Relaxed surfaces of AgInS2 (Pna21)

Miller indices refer to the conventional cell with roughly a = 7.0 Å, b = 8.3 Å, c = 6.7 Å. A slab's termination, or an adsorbate's site, needn't be the most stable one. Unless it was free, the lattice is the bulk crystal's, which may come from another functional.

A (010) slab (8 Ag, 8 In and 16 S atoms), relaxed in r2SCAN+rVV10:
32
Lattice="6.7145 0 0 0 7.0094 0 0 0 28.8747" pbc="T T F"
S 5.817 3.359 6.777
S 2.49 0.718 7.333
In 3.744 2.762 7.706
Ag 0.07 1.359 7.843
Ag 6.592 4.03 9.085
S 2.468 4.166 9.273
In 3.325 6.483 9.29
S 5.824 6.528 9.284
In 6.701 0.557 11.348
Ag 3.372 2.911 11.316
S 5.922 2.919 11.321
S 2.466 0.524 11.362
S 2.459 3.994 13.445
In 6.696 4.064 13.378
Ag 3.378 6.363 13.422
S 5.91 6.408 13.379
S 5.816 3.015 15.429
Ag 0.021 0.646 15.452
S 2.553 0.602 15.496
In 3.339 2.946 15.497
In 3.344 6.452 17.526
S 5.823 6.486 17.513
Ag 0.015 4.099 17.559
S 2.565 4.09 17.553
S 2.467 0.481 19.591
In 6.683 0.527 19.584
S 5.826 2.844 19.602
Ag 3.235 2.979 19.79
Ag 3.427 5.65 21.032
In 0.387 4.247 21.169
S 5.847 6.291 21.542
S 2.46 3.65 22.098

A (010) slab (8 Ag, 8 In and 16 S atoms), relaxed in r2SCAN+rVV10:
32
Lattice="6.7145 0 0 0 7.0094 0 0 0 28.8873" pbc="T T F"
S 2.593 4.093 6.768
S 5.846 6.46 7.276
Ag 0.395 4.257 7.817
In 3.529 5.988 7.819
Ag 3.163 3.165 9.003
In 6.693 0.536 9.295
S 2.469 0.649 9.273
S 5.778 2.854 9.38
S 2.442 4.005 11.334
Ag 3.331 6.417 11.341
S 5.882 6.385 11.336
In 6.672 4.041 11.36
Ag 0.014 0.628 13.38
In 3.339 2.967 13.393
S 5.812 3.001 13.417
S 2.544 0.623 13.455
S 2.544 4.128 15.432
Ag 0.014 4.133 15.507
In 3.339 6.472 15.494
S 5.812 6.506 15.47
In 6.672 0.536 17.527
Ag 3.331 2.913 17.546
S 2.442 0.501 17.554
S 5.882 2.88 17.551
S 5.778 6.358 19.508
In 6.693 4.041 19.593
S 2.469 4.153 19.615
Ag 3.163 6.67 19.885
Ag 0.395 0.753 21.07
In 3.529 2.483 21.068
S 5.846 2.955 21.611
S 2.593 0.589 22.12

A (100) slab (8 Ag, 8 In and 16 S atoms), relaxed in r2SCAN+rVV10:
32
Lattice="6.7145 0 0 0 8.2492 0 0 0 26.1547" pbc="T T F"
S 6.058 7.11 6.816
S 5.826 3.071 7.348
Ag 3.887 7.564 7.78
In 3.569 3.212 8.103
S 2.449 5.349 8.153
In 6.638 5.259 8.217
Ag 6.449 0.748 8.353
S 2.391 1.119 8.578
Ag 3.323 5.08 10.537
S 5.89 5.161 10.635
S 5.781 0.976 10.827
In 3.299 0.912 10.901
In 6.661 7.166 11.847
S 2.554 3.037 11.939
Ag 0.013 3.108 11.863
S 2.437 7.098 11.894
S 5.911 7.162 14.215
In 3.304 3.041 14.308
S 5.794 2.973 14.261
Ag 3.371 7.233 14.292
In 6.656 5.037 15.254
S 2.424 5.101 15.328
S 2.532 1.037 15.519
Ag 6.68 0.956 15.618
S 5.749 5.244 17.577
Ag 3.092 4.872 17.802
In 3.28 1.135 17.938
S 5.806 1.224 18.002
In 0.211 7.337 18.052
Ag 0.529 3.439 18.375
S 2.468 7.195 18.807
S 2.701 2.986 19.339

A (011) slab (8 Ag, 8 In and 16 S atoms), relaxed in r2SCAN+rVV10 with the first 12 atoms held:
32
Lattice="7.0094 0 0 0 10.6365 0 0 0 24.1041" pbc="T T F"
S 4.125 3.963 10.459
S 6.389 9.281 10.459
In 6.468 3.478 11.088
In 4.046 8.797 11.088
S 2.997 0.305 11.697
S 0.508 5.623 11.697
Ag 2.888 5.054 12.408
Ag 0.617 10.372 12.408
S 6.502 1.934 13.023
S 4.013 7.252 13.023
Ag 4.122 1.353 13.725
Ag 6.392 6.672 13.725
S 3.922 1.203 7.508
S 6.592 6.521 7.508
Ag 0.227 4.319 8.07
Ag 3.278 9.637 8.07
Ag 5.845 0.359 8.772
Ag 4.669 5.677 8.772
S 0.591 2.269 9.213
S 2.914 7.587 9.213
In 3.033 1.836 9.689
In 0.472 7.154 9.689
S 2.871 3.441 14.341
S 0.633 8.76 14.341
In 0.5 3.03 15.053
In 3.005 8.348 15.053
In 4.107 5.036 15.683
In 6.407 10.354 15.683
S 6.507 5.15 15.778
S 4.007 10.469 15.778
S 0.566 1.407 16.861
S 2.938 6.725 16.861

A (110) slab (8 Ag, 8 In and 16 S atoms), relaxed in r2SCAN+rVV10 with the first 12 atoms held:
32
Lattice="6.7145 0 0 0 10.825 0 0 0 24.1644" pbc="T T F"
In 3.353 2.525 10.34
S 5.828 2.565 10.35
S 2.471 8.635 11.124
In 6.71 8.639 11.165
Ag 3.381 6.311 11.623
S 5.916 6.338 11.596
S 2.559 1.729 12.541
Ag 0.024 1.698 12.563
Ag 3.381 10.171 12.943
S 5.916 10.14 12.965
S 2.559 5.531 13.91
Ag 0.024 5.557 13.883
S 2.589 8.284 6.992
S 5.789 5.352 7.537
Ag 0.541 7.239 7.586
Ag 3.571 6.297 8.013
S 2.613 1.066 8.55
In 3.337 9.551 8.878
S 5.843 9.341 8.993
Ag 0.28 0.677 9.195
In 6.685 4.817 9.671
S 2.469 4.778 9.839
In 3.914 7.526 14.179
In 3.416 3.261 14.265
S 5.887 3.3 14.365
In 0.114 9.241 15.102
S 2.553 9.277 15.309
S 5.793 7.124 15.665
In 0.373 1.908 15.911
Ag 3.774 0.418 16.173
S 2.6 2.579 16.514
S 6.097 10.812 16.92

A (120) slab (12 Ag, 12 In and 24 S atoms), relaxed in r2SCAN+rVV10 with the first 16 atoms held:
48
Lattice="6.7145 0 0 0 16.2657 0 0 0 22.8052" pbc="T T F"
S 2.471 1.88 10.788
In 6.71 1.921 10.785
S 2.471 5.966 10.755
In 6.71 5.983 10.792
Ag 0.024 10.11 10.837
S 2.559 10.132 10.806
Ag 0.024 14.189 10.816
S 2.559 14.173 10.851
Ag 3.381 3.934 11.989
S 5.916 3.951 11.955
Ag 3.381 8.013 11.968
S 5.916 7.991 11.999
In 3.353 12.14 12.013
In 3.353 16.203 12.02
S 5.828 16.244 12.017
S 5.828 12.158 12.05
S 2.569 16.259 6.813
S 2.726 4.193 6.937
S 2.731 8.132 7.235
S 2.539 12.16 7.301
In 0.457 16.229 7.793
Ag 0.534 3.764 7.854
Ag 0.409 8.004 7.989
Ag 3.089 2.096 8.219
In 0.319 12.232 8.161
In 3.343 5.999 8.376
S 5.858 10.138 8.394
S 5.768 14.276 8.381
Ag 3.171 14.487 8.415
S 5.777 1.858 8.482
S 5.874 5.939 8.493
In 3.359 10.137 8.457
S 2.42 -0.001 14.323
In 0.002 7.987 14.348
S 2.517 12.184 14.312
Ag 6.528 3.636 14.39
S 2.411 3.847 14.424
S 2.501 7.985 14.412
In 6.7 12.124 14.429
In 3.676 5.891 14.644
Ag 6.446 16.027 14.586
Ag 3.767 10.119 14.817
In 3.814 1.894 15.013
Ag 3.892 14.359 14.951
S 5.896 5.963 15.504
S 6.088 9.992 15.57
S 6.084 13.93 15.868
S 5.926 1.864 15.992

A (210) slab (16 Ag, 16 In and 32 S atoms), relaxed in r2SCAN+rVV10 with the first 28 atoms held:
64
Lattice="6.7145 0 0 0 17.9256 0 0 0 28.3753" pbc="T T F"
Ag 0.024 15.624 11.498
S 2.559 15.66 11.487
Ag 3.381 2.382 11.975
S 5.916 2.416 11.958
S 2.471 4.749 12.192
In 6.71 4.741 12.232
In 3.353 9.484 12.848
S 5.828 9.518 12.87
S 2.471 11.778 13.014
In 6.71 11.813 13.036
S 5.828 16.548 13.692
In 3.353 16.556 13.651
Ag 0.024 0.989 13.908
S 2.559 0.955 13.926
S 5.916 5.637 14.397
Ag 3.381 5.673 14.385
Ag 0.024 8.031 14.724
S 2.559 8.067 14.712
Ag 3.381 12.715 15.201
S 5.916 12.749 15.183
S 2.471 15.082 15.418
In 6.71 15.074 15.458
In 3.353 1.891 16.074
S 5.828 1.926 16.096
S 2.471 4.186 16.239
In 6.71 4.22 16.261
In 3.353 8.963 16.877
S 5.828 8.955 16.917
S 5.985 13.523 7.197
S 2.797 16.006 7.573
In 3.776 13.855 8.086
Ag 0.472 15.424 8.17
S 6.262 9.708 8.336
In 0.071 11.951 8.984
S 2.6 11.956 8.963
Ag 4.052 9.828 9.299
S 5.924 17.119 9.5
S 2.614 1.496 9.657
In 3.444 17.112 9.693
S 5.905 6.094 10.323
In 0.445 0.999 10.521
Ag 6.495 8.693 10.591
S 2.462 8.529 10.701
In 3.663 6.47 11.032
Ag 3.412 13.209 11.089
S 5.995 13.166 11.052
S 2.522 11.305 17.098
Ag 0.447 0.078 17.406
Ag 6.698 11.317 17.384
S 5.747 15.943 17.553
Ag 3.068 16.352 17.607
Ag 3.643 5.651 17.924
S 2.666 0.783 18.087
S 5.967 5.062 18.4
S 2.444 7.631 18.705
In 6.65 7.427 18.752
In 0.136 14.188 18.897
In 3.233 12.23 19.335
S 2.438 14.603 19.356
S 5.746 12.181 19.549
Ag 4.139 9.455 20.927
S 5.919 7.904 20.998
Ag 0.768 9.688 20.992
S 2.56 11.174 21.385

A (110) slab (16 Ag, 16 In and 32 S atoms), relaxed in r2SCAN+rVV10 with the first 24 atoms held:
64
Lattice="6.7145 0 0 0 21.65 0 0 0 25.5061" pbc="T T F"
S 2.471 8.635 11.124
S 2.471 19.46 11.124
In 6.71 8.639 11.165
In 6.71 19.464 11.165
Ag 3.381 6.311 11.623
S 5.916 6.338 11.596
Ag 3.381 17.136 11.623
S 5.916 17.163 11.596
S 2.559 1.729 12.541
S 2.559 12.554 12.541
Ag 0.024 1.698 12.563
Ag 0.024 12.523 12.563
Ag 3.381 10.171 12.943
Ag 3.381 20.996 12.943
S 5.916 10.14 12.965
S 5.916 20.965 12.965
S 2.559 5.531 13.91
Ag 0.024 5.557 13.883
Ag 0.024 16.382 13.883
S 2.559 16.356 13.91
In 3.353 3.229 14.341
In 3.353 14.054 14.341
S 5.828 3.233 14.382
S 5.828 14.058 14.382
S 2.589 19.252 6.852
Ag 0.798 17.774 7.304
S 5.943 15.983 7.392
Ag 4.14 17.517 7.353
S 2.72 1.048 8.466
S 2.513 11.977 8.611
In 3.303 20.268 8.919
Ag 0.426 0.5 9.045
S 5.839 9.398 8.996
S 5.814 20.14 8.978
Ag 0.168 11.676 9.406
In 3.625 10.142 9.592
S 2.443 15.773 9.671
In 6.658 15.769 9.68
S 2.587 4.769 9.761
S 5.893 2.43 10.239
In 3.382 2.452 10.296
In 3.258 13.641 10.389
In 0.345 4.499 10.514
S 5.73 13.542 10.472
In 3.702 7.37 14.992
S 2.372 19.977 15.034
In 6.615 19.878 15.117
In 0.025 9.417 15.21
S 2.535 9.439 15.267
S 5.944 7.1 15.745
In 3.3 17.749 15.826
S 5.8 17.745 15.835
In 0.268 1.726 15.914
Ag 3.525 0.193 16.1
S 2.482 2.47 16.511
Ag 3.784 11.368 16.461
S 2.457 13.378 16.528
In 6.66 13.25 16.587
S 5.87 21.542 16.895
S 6.077 10.82 17.04
S 2.585 17.536 18.115
Ag 4.155 15.744 18.202
Ag 0.782 16.001 18.153
S 5.947 14.267 18.654

A (210) slab (32 Ag, 32 In and 64 S atoms), relaxed in r2SCAN+rVV10:
128
Lattice="6.7145 0 0 0 35.8512 0 0 0 27.4901" pbc="T T F"
S 5.951 32.163 7.225
S 2.575 34.535 7.189
S 5.853 21.352 7.962
S 5.782 3.262 8.105
In 3.753 32.594 8.104
In 0.399 34.066 8.118
S 2.571 23.73 8.293
S 6.031 28.253 8.416
S 2.432 5.721 8.468
S 5.726 10.166 8.476
In 3.579 21.565 8.723
Ag 3.906 11.647 8.802
S 2.369 13.47 8.781
Ag 0.579 11.919 8.855
S 6.03 17.393 8.945
Ag 0.213 23.306 9.027
In 3.611 3.751 9.074
Ag 0.076 5.336 9.195
Ag 3.82 28.798 9.333
S 2.453 30.972 9.33
Ag 6.412 30.442 9.371
S 2.475 19.582 9.525
Ag 3.414 35.172 9.539
In 6.663 19.597 9.562
S 5.943 35.412 9.709
S 2.493 1.688 9.833
In 0.05 1.961 9.93
Ag 3.907 17.259 10.047
In 3.337 24.811 10.371
S 2.244 9.23 10.465
In 6.687 27.184 10.47
S 5.57 6.882 10.636
In 3.095 6.991 10.56
In 6.458 9.254 10.583
S 5.797 24.863 10.579
S 2.47 27.092 10.627
In 3.116 13.753 11.055
S 5.61 13.753 11.122
Ag 6.435 16.136 11.068
S 5.848 31.771 11.391
S 2.309 16.145 11.496
Ag 3.33 20.74 11.621
In 3.362 31.737 11.565
S 2.627 34.092 11.69
S 5.91 20.643 11.769
Ag 0.11 34.093 11.769
Ag 3.3 3.024 11.943
S 5.856 2.821 12.021
Ag 0.064 22.979 12.062
S 2.607 23.189 12.146
S 2.392 5.324 12.3
Ag 6.569 5.32 12.368
Ag 3.168 10.007 12.706
S 5.96 27.995 12.744
S 5.721 10.037 12.832
Ag 3.428 27.907 12.848
S 2.255 12.41 12.949
In 6.485 12.385 12.928
In 0.018 30.28 13.194
S 2.505 30.265 13.277
In 3.347 17.024 13.503
S 5.831 16.959 13.563
In 0.012 19.237 13.625
S 2.489 19.37 13.636
S 2.473 1.596 13.927
S 5.846 35.037 13.854
In 3.369 35.17 13.865
In 6.704 1.531 13.987
S 5.863 24.142 14.213
In 3.375 24.126 14.296
S 5.612 6.145 14.541
In 3.128 6.17 14.563
Ag 0.071 26.5 14.642
S 2.364 8.519 14.658
S 2.603 26.412 14.746
Ag 6.525 8.549 14.784
Ag 3.212 13.236 15.123
S 5.749 13.232 15.19
S 5.964 31.218 15.344
Ag 3.421 31.428 15.428
Ag 6.657 15.532 15.547
S 2.499 15.735 15.469
Ag 3.467 20.314 15.722
S 2.553 33.763 15.721
S 5.984 20.315 15.8
In 0.005 22.67 15.925
Ag 6.687 33.667 15.869
S 5.667 2.411 15.994
S 2.491 22.636 16.099
Ag 3.078 2.42 16.422
S 2.252 4.802 16.368
In 6.474 4.803 16.435
In 3.101 9.302 16.907
In 6.452 11.565 16.93
S 2.213 11.674 16.854
S 5.827 27.315 16.863
S 2.439 29.544 16.911
S 5.601 9.325 17.025
In 3.33 27.223 17.02
In 6.694 29.596 17.119
Ag 0.55 1.297 17.443
In 3.407 16.595 17.56
S 5.85 16.867 17.657
S 2.585 18.995 17.781
In 3.306 34.81 17.928
Ag 0.057 19.235 17.951
S 5.833 34.825 17.965
Ag 3.055 23.965 18.119
S 5.81 23.435 18.16
Ag 0.463 25.609 18.157
Ag 3.434 13.22 18.295
In 0.254 14.804 18.416
S 2.673 1.162 18.545
Ag 3.571 31.101 18.463
Ag 3.937 6.637 18.635
S 5.726 5.086 18.709
Ag 0.549 6.909 18.688
In 0.222 32.842 18.767
S 2.368 8.389 19.014
S 5.789 12.835 19.022
S 2.674 26.154 19.074
S 5.928 30.677 19.198
S 2.424 15.294 19.385
In 3.756 20.341 19.373
In 0.396 21.813 19.386
S 2.495 33.055 19.528
S 5.932 19.872 20.301
S 2.594 22.244 20.265
